Relaxed point defects in Sr4ZrIr2O9 (P321)

Each is one defect in a periodic cell, named by the atoms that it adds and removes. Nearby atoms may have rearranged, and its site needn't be the most stable one. Unless it was free, the lattice is the bulk crystal's, which may come from another functional.

O in place of one Zr atom (Ir12O55Sr24Zr5, charge -6), loosely relaxed in r2SCAN:
96
Lattice="9.6668 0 0 4.8334 8.3717 0 0 0 16.6096" pbc="T T T"
Sr 8.46 2.67 0.028
Sr 3.106 5.381 -0.001
O 5.99 1.612 0.512
O 5.555 4.341 0.502
O 3.423 2.786 0.681
Ir 9.679 5.664 0.782
O 4.014 6.715 1.81
Zr 5 2.819 1.94
Sr 11.576 8.105 1.942
O 8.595 1.439 2.02
Sr 6.631 5.908 2.01
Sr 10.99 2.58 2.068
O 6.718 8.313 2.053
O 8.732 4.387 2.159
O 11.188 5.294 2.177
O 9.184 6.988 2.278
Ir 4.839 8.29 2.892
O 5.667 1.386 3.4
O 3.382 2.771 3.384
O 5.725 4.128 3.433
Ir 9.701 5.512 3.613
Sr 3.322 5.61 3.93
Sr 8.107 2.646 4.012
Sr 8.057 8.356 4.022
O 0.82 1.255 4.291
O 5.603 6.926 4.287
O 12.93 8.3 4.275
Ir 4.893 2.752 4.726
O 10.136 3.992 4.99
O 8.156 5.872 4.967
O 10.763 6.648 4.993
Ir 4.829 8.297 5.629
O 4.176 1.331 6.124
O 3.95 4.036 6.124
Sr 6.608 0.244 6.176
Sr 1.798 2.433 6.203
O 6.418 2.873 6.193
Sr 6.102 5.508 6.177
Zr 9.667 5.511 6.311
O 8.874 1.356 6.92
O 13.649 6.93 6.938
O 6.436 8.291 6.941
Ir 4.814 2.747 7.529
O 8.044 5.646 7.749
O 10.339 4.065 7.791
O 10.557 6.858 7.761
Sr 7.845 3.059 8.302
Sr 12.68 5.228 8.305
Zr 4.805 8.321 8.305
Sr 8.395 8.327 8.309
O 3.18 2.621 8.821
O 5.701 1.426 8.863
O 5.491 4.2 8.852
Ir 9.635 5.545 9.082
O 8.787 1.341 9.668
O 4.012 6.913 9.67
O 6.406 8.368 9.69
Zr 4.766 2.759 10.302
Sr 10.87 2.774 10.403
Sr 6.574 5.846 10.432
O 8.943 6.996 10.42
Sr 11.388 8.045 10.431
O 8.731 4.282 10.488
O 11.182 5.448 10.486
Ir 14.438 8.329 10.979
O 5.825 1.621 11.648
O 3.215 2.419 11.627
O 5.214 4.274 11.617
Ir 9.601 5.615 11.888
O 10.347 1.336 12.317
O 5.56 6.979 12.333
O 12.863 8.312 12.321
Sr 8.04 2.791 12.593
Sr 7.916 8.351 12.594
Sr 12.858 5.677 12.677
Ir 4.754 2.79 13
O 10.382 4.32 13.23
O 8.032 5.584 13.214
O 10.369 7.025 13.184
Ir 14.428 8.336 13.716
O 6.293 3.077 14.333
O 3.828 3.972 14.439
O 4.267 1.392 14.455
Sr 1.58 2.437 14.539
Sr 6.639 0.319 14.605
O 8.674 1.602 14.554
O 6.621 8.164 14.582
Sr 6.062 5.708 14.663
Zr 9.603 5.739 14.673
O 13.466 6.837 14.793
Ir 4.9 2.848 15.833
O 10.365 4.354 15.933
O 8.064 5.993 16.103
O 10.646 6.979 16.114
Sr 2.916 0.286 16.577
O 0.993 1.714 16.607

O in place of one Zr atom (Ir12O55Sr24Zr5, charge -1, atomic moments summing to 0.9 μB), loosely relaxed in r2SCAN:
96
Lattice="9.6668 0 0 4.8334 8.3717 0 0 0 16.6096" pbc="T T T"
Sr 8.19 8.364 0.07
O 5.406 4.326 0.529
O 5.78 1.509 0.578
O 3.238 2.558 0.55
Ir 9.685 5.576 0.748
O 1.724 0.066 1.948
O 8.823 1.453 1.997
Zr 4.839 2.829 1.951
Sr 10.969 2.806 2.034
Sr 6.633 5.879 2.023
O 4.095 6.888 1.99
Sr 11.522 8.135 2.036
O 11.227 5.4 2.14
O 9.126 7.029 2.138
O 8.76 4.369 2.155
Ir 0.049 0.013 3.015
O 5.64 1.474 3.383
O 3.296 2.816 3.388
O 5.641 4.163 3.399
Ir 9.699 5.598 3.56
Sr 3.264 0.04 4.024
Sr 8.046 2.809 4.023
Sr 3.261 5.576 4.025
O 8.08 0.034 4.273
O 0.876 1.402 4.29
O 5.675 6.977 4.283
Ir 4.852 2.807 4.733
O 10.245 4.131 4.917
O 8.142 5.836 4.909
O 10.679 6.813 4.926
Ir 0.025 0.01 5.53
O 4.168 1.387 6.143
Sr 6.575 0.318 6.233
Sr 1.834 2.544 6.236
O 6.404 2.919 6.158
O 3.957 4.089 6.154
Sr 6.132 5.53 6.218
Zr 9.677 5.592 6.285
O 8.928 1.339 6.891
O 13.718 7.061 6.878
O 6.369 8.353 6.909
Ir 4.835 2.792 7.55
O 10.351 4.136 7.74
O 8.067 5.715 7.734
O 10.579 6.906 7.749
Sr 7.889 3.099 8.294
Sr 12.702 5.283 8.288
Sr 8.403 8.364 8.312
Zr 14.486 8.366 8.398
O 5.732 1.458 8.877
O 3.227 2.662 8.875
O 5.527 4.232 8.893
Ir 9.659 5.58 9.059
O 8.816 1.356 9.744
O 4.031 6.969 9.741
O 1.579 0.017 9.756
Zr 4.833 2.777 10.314
Sr 10.937 2.806 10.445
O 8.773 4.282 10.446
O 11.219 5.436 10.445
Sr 6.645 5.856 10.447
O 8.975 6.987 10.468
Sr 11.399 8.042 10.452
Ir 14.486 8.361 11.118
O 5.821 1.565 11.696
O 3.282 2.561 11.71
O 5.424 4.231 11.716
Ir 9.673 5.572 11.863
O 8.126 0.022 12.478
O 0.787 1.218 12.474
Sr 8.051 2.793 12.455
Sr 3.204 5.49 12.469
O 5.631 7.151 12.502
Sr 7.959 8.308 12.643
Ir 4.836 2.769 13.055
O 10.538 4.25 13.179
O 8.113 5.582 13.194
O 10.431 6.918 13.184
Ir 9.525 0.021 14.033
O 9.12 1.882 14.423
O 4.075 6.603 14.398
Sr 6.514 0.301 14.49
O 4.202 1.352 14.473
O 6.376 2.949 14.458
O 3.918 3.987 14.46
Sr 1.836 2.53 14.592
Sr 6.182 5.477 14.576
Zr 9.681 5.541 14.64
O 6.439 8.323 14.979
O 8.503 0.067 15.869
Ir 4.827 2.79 15.856
O 10.607 6.862 16.004
O 10.276 4.063 16.066
O 8.087 5.786 16.058
Sr 8.133 2.529 16.544
Sr 12.943 5.863 16.568

O in place of one Zr atom (Ir12O55Sr24Zr5, charge -3, atomic moments summing to 1 μB), loosely relaxed in r2SCAN:
96
Lattice="9.6668 0 0 4.8334 8.3717 0 0 0 16.6096" pbc="T T T"
Sr 2.978 0.089 0.067
Sr 8.244 2.606 0.105
O 5.849 1.5 0.529
O 5.454 4.252 0.543
O 3.26 2.609 0.607
O 10.179 1.053 0.742
Ir 9.672 5.59 0.758
O 4.043 6.882 1.648
Zr 4.874 2.754 1.956
Sr 6.636 5.795 2.023
Sr 11.443 8.053 2.015
Sr 10.974 2.854 2.127
O 8.286 1.46 2.193
O 8.757 4.34 2.161
O 11.215 5.391 2.152
O 9.112 6.982 2.163
O 6.774 8.156 2.191
Ir 9.717 0.134 2.585
O 5.517 1.352 3.418
O 3.308 2.855 3.408
O 5.648 4.119 3.403
Ir 9.684 5.572 3.572
Sr 3.348 5.655 3.914
O 10.451 1.367 4.144
Sr 8.079 2.796 4.145
O 5.508 7.057 4.103
Sr 8.125 8.335 4.122
O 13.044 8.285 4.129
Ir 4.845 2.783 4.736
O 10.228 4.112 4.939
O 8.122 5.8 4.911
O 10.645 6.811 4.918
Ir 0.026 0.009 5.493
Sr 6.635 0.297 6.148
O 3.975 4.095 6.137
O 4.183 1.379 6.159
Sr 1.829 2.504 6.152
O 6.41 2.905 6.161
Sr 6.095 5.572 6.158
Zr 9.679 5.58 6.299
O 8.927 1.426 6.847
O 13.687 7.009 6.838
O 6.462 8.358 6.855
Ir 4.841 2.797 7.544
O 10.37 4.137 7.738
O 8.071 5.706 7.721
O 10.587 6.91 7.739
Zr 0.012 0.007 8.213
Sr 3.58 0.009 8.311
Sr 7.877 3.094 8.303
Sr 3.05 5.279 8.282
O 5.737 1.469 8.866
O 3.228 2.677 8.852
O 5.53 4.241 8.87
Ir 9.666 5.583 9.066
O 4.063 7.003 9.637
O 1.565 0.021 9.666
O 8.859 1.341 9.653
Zr 4.818 2.787 10.317
Sr 10.922 2.801 10.397
Sr 6.617 5.858 10.412
Sr 11.422 8.064 10.394
O 8.768 4.294 10.457
O 11.211 5.454 10.475
O 8.986 6.989 10.465
Ir 14.484 8.358 11.004
O 5.843 1.599 11.677
O 3.264 2.47 11.66
O 5.318 4.265 11.682
Ir 9.643 5.572 11.89
O 12.898 8.33 12.344
O 10.419 1.35 12.363
O 5.601 6.989 12.352
Sr 8.068 2.776 12.61
Sr 12.851 5.612 12.619
Sr 7.992 8.333 12.607
Ir 4.796 2.772 13.03
O 10.409 4.222 13.238
O 8.072 5.56 13.224
O 10.418 6.925 13.231
Ir 14.465 8.337 13.693
O 4.232 1.341 14.447
O 6.322 2.996 14.43
O 3.83 3.961 14.457
Sr 6.62 0.269 14.589
Sr 1.661 2.428 14.598
Sr 6.082 5.601 14.602
O 8.808 1.525 14.65
Zr 9.632 5.596 14.673
O 13.538 6.864 14.711
O 6.547 8.243 14.668
Ir 4.829 2.767 15.849
O 10.312 4.123 16.034
O 8.051 5.848 16.085
O 10.661 6.854 16.061
Sr 3.155 5.452 16.566

O in place of one Zr atom (Ir12O55Sr24Zr5, charge -5, atomic moments summing to 0.9 μB), loosely relaxed in r2SCAN:
96
Lattice="9.6668 0 0 4.8334 8.3717 0 0 0 16.6096" pbc="T T T"
Sr 7.988 2.891 0.044
Sr 3.171 5.426 0.011
Sr 8.298 8.306 0.009
O 5.65 1.273 0.326
O 5.353 4.303 0.433
O 3.263 2.514 0.478
Ir 9.762 5.545 0.77
O 9.075 1.248 1.449
O 4.106 6.773 1.773
O 6.715 8.231 1.801
Sr 11.035 2.701 1.94
Zr 4.979 2.737 1.987
Sr 6.608 5.703 2.022
Sr 11.62 8.308 1.978
O 11.291 5.349 2.149
O 6.91 2.692 2.159
O 8.913 4.364 2.207
O 9.24 6.964 2.163
Ir 4.944 8.331 2.73
O 3.235 2.717 3.4
O 5.269 1.143 3.493
O 5.27 4.306 3.506
Ir 9.802 5.57 3.595
Sr 3.305 5.692 3.942
Sr 8.016 8.332 3.931
O 8.159 0.093 4.096
O 0.841 1.337 4.133
Sr 8.206 2.771 4.078
O 5.627 7.027 4.198
Ir 4.772 2.734 4.701
O 8.188 5.782 4.895
O 10.269 4.09 4.97
O 10.792 6.732 5.01
Ir 9.684 0.032 5.505
Sr 6.61 0.328 6.115
Sr 1.891 2.482 6.117
O 6.413 2.918 6.099
O 3.975 4.088 6.137
Sr 6.11 5.54 6.099
O 4.212 1.31 6.168
Zr 9.715 5.567 6.307
O 13.696 7.03 6.849
O 8.907 1.412 6.862
O 6.43 8.346 6.858
Ir 4.867 2.781 7.511
O 8.087 5.717 7.733
O 10.379 4.119 7.756
O 10.612 6.896 7.776
Zr 0.011 0.004 8.261
Sr 7.893 3.097 8.284
Sr 3.066 5.274 8.259
Sr 8.432 8.357 8.276
O 5.777 1.453 8.832
O 3.252 2.653 8.823
O 5.546 4.247 8.824
Ir 9.68 5.571 9.085
O 4.043 6.987 9.635
O 6.445 8.358 9.638
O 8.887 1.378 9.654
Zr 4.852 2.78 10.277
Sr 10.953 2.791 10.42
Sr 6.638 5.861 10.408
Sr 11.457 8.054 10.416
O 8.76 4.288 10.475
O 11.235 5.411 10.483
O 9.031 6.989 10.493
Ir 4.854 8.356 10.986
O 5.954 1.648 11.616
O 3.322 2.375 11.605
O 5.267 4.305 11.608
Ir 9.677 5.551 11.9
O 0.805 1.307 12.369
O 5.626 7.013 12.364
O 12.982 8.359 12.371
Sr 7.94 8.297 12.644
Sr 8.168 2.67 12.651
Sr 12.945 5.703 12.653
Ir 4.847 2.782 12.958
O 10.391 4.134 13.219
O 8.116 5.642 13.25
O 10.556 6.846 13.229
Ir 4.859 8.347 13.787
O 4.325 1.31 14.342
O 6.36 3.044 14.368
O 3.864 3.978 14.369
Sr 6.728 0.239 14.634
Sr 1.732 2.372 14.641
Zr 9.696 5.521 14.654
Sr 6.095 5.663 14.674
O 8.868 1.559 14.803
O 13.549 6.861 14.829
O 6.647 8.235 14.831
Ir 4.82 2.748 15.768
O 10.652 6.815 16.003
O 10.372 4.061 16.056
O 8.117 5.665 16.097

O in place of one Ir atom (Ir11O55Sr24Zr6, charge -1, atomic moments summing to 1.8 μB), loosely relaxed in r2SCAN:
96
Lattice="9.6668 0 0 4.8334 8.3717 0 0 0 16.6096" pbc="T T T"
Sr 7.856 3.124 0
Zr 14.344 8.351 0.054
O 5.75 1.503 0.57
O 3.215 2.628 0.569
O 5.476 4.251 0.558
Ir 9.674 5.556 0.777
O 1.671 0.013 1.053
O 8.768 1.353 1.306
O 4.075 6.912 1.312
Zr 4.792 2.816 1.981
Sr 11.675 8.15 2.141
Sr 10.864 2.582 2.157
O 8.799 4.299 2.198
O 11.203 5.455 2.194
Sr 6.422 6.1 2.198
O 9.024 6.951 2.158
O 1.842 0.227 2.484
O 5.663 1.525 3.389
O 3.252 2.805 3.445
O 5.491 4.221 3.397
Ir 9.66 5.589 3.588
Sr 7.996 2.79 4.107
Sr 12.821 5.508 4.136
Sr 8.3 8.357 4.192
O 7.976 0.148 4.315
O 10.268 1.493 4.426
O 5.326 6.892 4.405
Ir 4.83 2.829 4.751
O 8.07 5.667 4.928
O 10.433 4.246 4.968
O 10.436 6.955 4.951
Ir 9.584 0.018 5.382
O 4.185 1.393 6.169
O 6.398 2.938 6.164
O 3.93 4.083 6.178
Sr 6.573 0.321 6.309
Sr 1.831 2.539 6.267
Sr 6.093 5.518 6.285
Zr 9.64 5.588 6.32
O 6.389 8.309 6.742
O 8.917 1.383 6.817
O 13.62 7.057 6.802
Ir 4.835 2.797 7.556
O 10.308 4.125 7.779
O 8.055 5.73 7.783
O 10.572 6.876 7.784
Zr 4.833 8.363 8.245
Sr 7.878 3.1 8.307
Sr 12.681 5.275 8.302
Sr 8.398 8.363 8.29
O 5.745 1.466 8.87
O 3.224 2.657 8.865
O 5.512 4.243 8.884
Ir 9.647 5.574 9.107
O 8.866 1.354 9.63
O 4.042 6.989 9.626
O 6.421 8.367 9.628
Zr 4.821 2.781 10.318
Sr 10.92 2.805 10.42
Sr 6.621 5.853 10.424
Sr 11.42 8.056 10.415
O 8.72 4.287 10.5
O 11.22 5.408 10.5
O 9.01 7.014 10.509
Ir 4.832 8.359 10.988
O 5.842 1.582 11.698
O 3.27 2.469 11.676
O 5.328 4.266 11.689
Ir 9.649 5.56 11.895
O 0.754 1.291 12.403
O 5.579 7.048 12.404
O 12.973 8.365 12.373
Sr 7.933 8.339 12.512
Sr 8.113 2.719 12.561
Sr 12.907 5.672 12.557
Ir 4.806 2.783 13.023
O 10.297 4.107 13.206
O 8.081 5.718 13.221
O 10.58 6.835 13.203
Ir 14.464 8.358 13.808
O 4.203 1.341 14.425
O 6.346 3 14.425
O 3.863 4.023 14.425
Sr 6.606 0.292 14.494
Sr 1.748 2.435 14.583
Zr 9.663 5.547 14.622
Sr 6.079 5.62 14.597
O 8.833 1.403 15.092
O 13.549 7.016 15.092
O 6.357 8.282 15.173
Ir 4.811 2.792 15.837
O 10.325 4.1 16.026
O 8.09 5.699 16.027
O 10.585 6.861 16.019
Sr 12.659 5.249 16.599
Sr 8.546 8.34 16.552

O in place of one Ir atom (Ir11O55Sr24Zr6, charge -3), loosely relaxed in r2SCAN:
96
Lattice="9.6668 0 0 4.8334 8.3717 0 0 0 16.6096" pbc="T T T"
O 5.768 1.502 0.467
O 3.26 2.629 0.477
O 5.497 4.234 0.487
Ir 9.677 5.578 0.92
O 1.587 0.193 1.395
O 8.708 1.265 1.367
O 4.203 6.898 1.367
Zr 4.842 2.783 1.922
Sr 10.857 2.905 1.957
Sr 6.8 5.859 2.029
O 8.985 7.195 2.024
Sr 11.387 7.955 1.952
O 8.656 4.171 2.078
O 11.395 5.386 2.075
Ir 14.486 8.357 2.706
O 5.612 1.381 3.288
O 3.231 2.783 3.296
O 5.643 4.148 3.309
Sr 3.099 0.168 3.81
Sr 3.391 5.553 3.902
Sr 7.988 2.633 3.963
O 10.27 1.389 4.096
O 5.73 7.131 4.092
O 12.951 8.157 4.094
Ir 4.833 2.764 4.637
O 8.339 6.17 4.907
Ir 14.483 8.344 5.541
O 11.458 5.738 5.619
O 8.912 7.37 5.637
O 9.141 3.692 5.704
Sr 6.491 0.026 6.041
O 6.353 2.824 6.018
O 4.047 4.059 6.026
O 4.129 1.467 6.064
Sr 1.709 2.644 6.053
Sr 6.219 5.506 6.102
Zr 9.681 5.471 6.39
O 1.505 0.3 6.909
O 8.574 1.057 6.937
O 4.359 6.874 6.917
Ir 4.852 2.793 7.458
O 8.025 5.745 7.893
Sr 7.947 3.071 8.033
O 10.404 4.09 8.007
O 10.622 6.937 7.987
Sr 12.668 5.294 8.064
Sr 8.409 8.347 8.104
Zr 4.833 8.346 8.32
O 5.694 1.457 8.816
O 3.262 2.729 8.804
O 5.602 4.208 8.803
Ir 9.655 5.589 9.227
O 1.632 0.037 9.714
O 8.837 1.384 9.704
O 4.054 6.934 9.719
Zr 4.849 2.805 10.204
Sr 10.941 2.83 10.262
Sr 6.663 5.854 10.265
Sr 11.415 8.06 10.257
O 8.707 4.34 10.624
O 11.2 5.385 10.613
O 9.054 7.038 10.616
Ir 4.84 8.369 11.024
O 5.798 1.543 11.622
O 3.274 2.609 11.62
O 5.453 4.258 11.629
Ir 9.66 5.589 12.039
Sr 3.103 0.03 12.372
O 0.761 1.319 12.425
Sr 8.095 2.671 12.365
Sr 3.308 5.675 12.359
O 5.602 7.058 12.429
O 12.985 8.364 12.427
Ir 4.839 2.798 12.944
O 10.084 4.078 13.382
O 8.158 5.987 13.399
O 10.764 6.7 13.387
Ir 0.005 0 13.838
O 4.214 1.352 14.345
O 6.402 2.976 14.348
O 3.896 4.057 14.348
Sr 6.625 0.298 14.516
Sr 1.783 2.497 14.511
Sr 6.106 5.581 14.523
Zr 9.674 5.578 14.787
O 8.9 1.379 15.185
O 13.694 7.01 15.179
O 6.422 8.352 15.18
Ir 4.839 2.793 15.748
O 10.353 4.069 16.18
O 8.035 5.736 16.178
O 10.635 6.917 16.174
Sr 3.582 0.018 16.561
Sr 7.867 3.09 16.587
Sr 3.061 5.262 16.579
Zr 4.84 8.364 16.604

O in place of one Ir atom (Ir11O55Sr24Zr6, charge -5), loosely relaxed in r2SCAN:
96
Lattice="9.6668 0 0 4.8334 8.3717 0 0 0 16.6096" pbc="T T T"
Zr 9.642 0.012 0.016
O 3.239 2.646 0.449
O 5.476 4.272 0.441
O 5.742 1.524 0.464
Ir 9.647 5.553 0.889
O 1.574 0.233 1.34
O 8.732 1.322 1.368
O 4.225 6.908 1.39
Zr 4.826 2.838 1.912
Sr 10.878 2.877 1.98
O 11.382 5.315 2.031
Sr 6.707 5.923 1.98
O 8.878 7.136 1.973
O 8.621 4.189 2.06
Sr 11.256 7.808 2.296
Ir 9.68 0.031 2.708
O 5.653 1.5 3.234
O 3.261 2.868 3.285
O 5.662 4.2 3.301
Sr 7.948 2.69 3.892
Sr 3.393 0.036 4.035
Sr 3.275 5.571 4.04
O 10.254 1.464 4.096
O 5.756 7.172 4.082
O 13.029 8.219 4.109
Ir 4.859 2.814 4.636
O 10.418 7.111 4.555
Ir 0.029 0.024 5.542
O 8.765 4.107 5.587
O 11.534 4.976 5.728
O 8.108 7.014 5.813
O 4.122 1.47 6.02
O 6.37 2.766 6.027
Zr 9.717 5.805 6.02
Sr 6.557 0.255 6.12
Sr 11.207 2.69 6.098
O 4.216 4.062 6.104
Sr 6.341 5.527 6.1
O 8.696 1.207 6.91
O 4.286 6.924 6.885
O 1.463 0.368 6.999
Ir 4.884 2.722 7.471
O 10.569 6.832 7.777
Sr 7.994 3.203 7.991
Sr 12.602 5.209 7.963
Sr 8.362 8.238 8.016
O 10.347 3.931 8.106
O 7.975 5.698 8.081
Zr 14.466 8.36 8.321
O 5.637 1.303 8.827
O 3.281 2.707 8.81
O 5.655 4.102 8.83
Ir 9.675 5.54 9.202
O 1.598 0 9.729
O 8.784 1.355 9.731
O 4.034 6.898 9.717
Zr 4.858 2.721 10.185
Sr 10.945 2.791 10.244
Sr 6.663 5.82 10.248
Sr 11.396 7.987 10.278
O 8.738 4.331 10.631
O 11.237 5.339 10.636
O 9.069 7.021 10.611
Ir 14.477 8.333 11.027
O 5.807 1.488 11.644
O 3.283 2.534 11.613
O 5.456 4.202 11.612
Ir 9.676 5.576 12.03
Sr 3.087 0.004 12.342
Sr 8.092 2.633 12.337
Sr 3.327 5.643 12.332
O 10.409 1.294 12.423
O 5.587 7.031 12.443
O 12.964 8.338 12.441
Ir 4.838 2.763 12.937
O 10.087 4.055 13.37
O 8.145 5.977 13.374
O 10.77 6.688 13.387
Ir 14.488 8.358 13.846
O 6.399 2.975 14.34
O 3.881 4.054 14.313
O 4.203 1.333 14.351
Sr 6.61 0.279 14.549
Sr 1.778 2.48 14.517
Sr 6.092 5.581 14.53
Zr 9.659 5.565 14.767
O 8.873 1.381 15.168
O 13.674 7.011 15.189
O 6.399 8.35 15.189
Ir 4.823 2.803 15.734
O 8.013 5.726 16.148
O 10.606 6.894 16.15
O 10.345 4.055 16.151
Sr 3.584 0.031 16.577
Sr 7.846 3.085 16.589
Sr 12.702 5.287 16.589

O in place of one Ir atom (Ir11O55Sr24Zr6, charge -2, atomic moments summing to 0.9 μB), loosely relaxed in r2SCAN:
96
Lattice="9.6668 0 0 4.8334 8.3717 0 0 0 16.6096" pbc="T T T"
Sr 7.852 3.128 0.018
Sr 12.655 5.247 0.001
Zr 14.345 8.354 0.034
O 5.469 4.256 0.545
O 5.751 1.507 0.561
O 3.211 2.627 0.557
Ir 9.67 5.555 0.777
O 1.676 0.004 1.02
O 8.772 1.353 1.281
O 4.072 6.916 1.278
Zr 4.786 2.821 1.984
Sr 10.854 2.573 2.197
O 8.814 4.287 2.2
O 11.202 5.468 2.193
Sr 6.381 6.128 2.235
O 9.007 6.942 2.158
Sr 11.706 8.155 2.168
O 1.868 0.234 2.456
O 5.644 1.521 3.373
O 3.25 2.811 3.432
O 5.49 4.215 3.383
Ir 9.656 5.588 3.594
Sr 8.026 2.705 4.134
Sr 12.846 5.592 4.166
Sr 8.255 8.342 4.218
O 7.942 0.108 4.293
O 10.28 1.511 4.396
O 5.341 6.868 4.365
Ir 4.825 2.832 4.74
O 8.078 5.643 4.937
O 10.455 4.265 4.975
O 10.391 6.969 4.962
Ir 9.606 0.02 5.411
O 4.186 1.402 6.167
Sr 1.809 2.513 6.236
O 6.387 2.94 6.162
O 3.933 4.081 6.177
Sr 6.584 0.315 6.277
Sr 6.086 5.555 6.25
Zr 9.638 5.586 6.325
O 13.6 7.051 6.822
O 6.435 8.3 6.806
O 8.899 1.403 6.852
Ir 4.835 2.8 7.56
O 10.315 4.123 7.789
O 8.056 5.718 7.795
O 10.571 6.877 7.793
Zr 4.846 8.366 8.211
Sr 7.876 3.094 8.303
Sr 12.689 5.279 8.292
Sr 8.4 8.367 8.291
O 5.747 1.469 8.877
O 3.226 2.659 8.875
O 5.511 4.243 8.892
Ir 9.65 5.572 9.112
O 8.872 1.35 9.641
O 4.054 6.991 9.632
O 1.592 0.003 9.65
Zr 4.822 2.781 10.311
Sr 10.918 2.794 10.402
Sr 6.612 5.861 10.407
Sr 11.438 8.06 10.393
O 8.72 4.287 10.509
O 11.223 5.407 10.512
O 9.014 7.013 10.519
Ir 4.834 8.359 10.985
O 5.845 1.581 11.698
O 3.27 2.465 11.676
O 5.328 4.268 11.69
Ir 9.65 5.559 11.904
O 0.756 1.294 12.41
O 5.58 7.045 12.412
O 12.968 8.364 12.379
Sr 7.923 8.341 12.501
Sr 8.118 2.709 12.556
Sr 12.914 5.68 12.552
Ir 4.806 2.782 13.02
O 10.293 4.102 13.214
O 8.076 5.72 13.226
O 10.584 6.835 13.209
Ir 14.463 8.359 13.81
O 4.203 1.335 14.421
O 6.35 3.003 14.421
O 3.856 4.024 14.42
Sr 6.604 0.293 14.499
Sr 1.749 2.434 14.59
Zr 9.66 5.549 14.625
Sr 6.077 5.621 14.604
O 8.826 1.412 15.078
O 13.539 7.011 15.076
O 6.362 8.28 15.161
Ir 4.809 2.794 15.835
O 10.327 4.101 16.02
O 8.087 5.694 16.023
O 10.583 6.862 16.014
Sr 8.562 8.34 16.57

Sr in place of one O atom (Ir12O53Sr25Zr6, charge +2), loosely relaxed in r2SCAN:
96
Lattice="9.6668 0 0 4.8334 8.3717 0 0 0 16.6096" pbc="T T T"
O 5.818 1.561 0.414
O 3.308 2.661 0.546
O 5.564 4.255 0.548
Ir 9.742 5.679 0.824
Sr 11.732 8.048 1.044
O 1.639 0.114 1.34
O 8.897 1.326 1.352
O 4.272 6.951 1.356
Zr 4.947 2.781 1.937
Sr 10.981 2.711 2.023
Sr 6.666 5.923 2.049
O 8.992 4.381 2.249
O 11.291 5.755 2.289
O 9.045 7.073 2.253
Ir 4.858 8.369 2.81
O 6.067 1.613 3.279
O 3.382 2.625 3.342
O 5.563 4.187 3.37
Ir 9.69 5.687 3.691
Sr 11.693 7.929 3.83
Sr 3.339 5.126 4.064
O 10.414 1.36 4.16
O 5.621 7.064 4.176
Sr 8.171 2.944 4.283
Sr 7.925 8.33 4.328
Ir 4.957 2.715 4.703
O 10.53 4.314 5.012
O 8.097 5.463 4.976
O 10.116 7.125 5.216
Ir 9.463 0.02 5.384
O 4.232 1.357 6.134
O 3.963 3.954 6.092
O 6.412 2.92 6.173
Sr 1.762 2.453 6.323
Sr 6.055 5.599 6.263
Zr 9.622 5.554 6.464
Sr 6.58 0.375 6.781
O 13.57 7.053 6.847
O 8.892 1.393 6.856
O 6.405 8.289 6.91
Ir 4.829 2.769 7.542
O 10.31 4.068 7.842
O 8.02 5.698 7.824
O 10.591 6.826 7.91
Sr 3.033 5.254 8.324
Zr 4.846 8.351 8.283
Sr 7.864 3.112 8.366
Sr 8.365 8.353 8.369
O 5.742 1.458 8.896
O 3.223 2.622 8.851
O 5.479 4.223 8.869
Ir 9.627 5.53 9.159
O 1.584 0.025 9.73
O 8.836 1.339 9.669
O 4.057 6.954 9.682
Zr 4.808 2.78 10.316
Sr 10.916 2.773 10.383
Sr 6.596 5.868 10.383
O 8.681 4.279 10.543
O 11.196 5.367 10.52
O 9.01 6.991 10.526
Sr 11.413 8.023 10.465
Ir 14.479 8.356 11.022
O 5.779 1.536 11.728
O 3.246 2.585 11.703
O 5.408 4.254 11.666
Ir 9.639 5.556 11.924
O 10.409 1.29 12.43
Sr 3.273 5.636 12.431
O 5.564 7.052 12.439
O 12.978 8.367 12.437
Sr 8.112 2.754 12.45
Sr 7.912 8.358 12.459
Ir 4.818 2.823 13.005
O 10.638 6.81 13.185
O 10.236 4.107 13.25
O 8.1 5.806 13.262
Ir 14.488 8.369 13.839
Sr 6.568 0.393 14.283
O 4.201 1.405 14.415
O 6.403 3.021 14.382
O 3.895 4.101 14.397
Sr 1.808 2.513 14.464
Sr 6.108 5.592 14.513
Zr 9.678 5.592 14.61
O 6.494 8.325 15.088
O 8.924 1.417 15.174
O 13.646 7.046 15.227
Ir 4.861 2.848 15.785
O 10.524 6.988 15.956
O 10.428 4.209 16.1
O 8.129 5.697 16.118
Zr 0.133 0.019 16.531
Sr 3.593 0.048 16.555
Sr 7.959 3.141 16.571
Sr 3.141 5.188 16.566
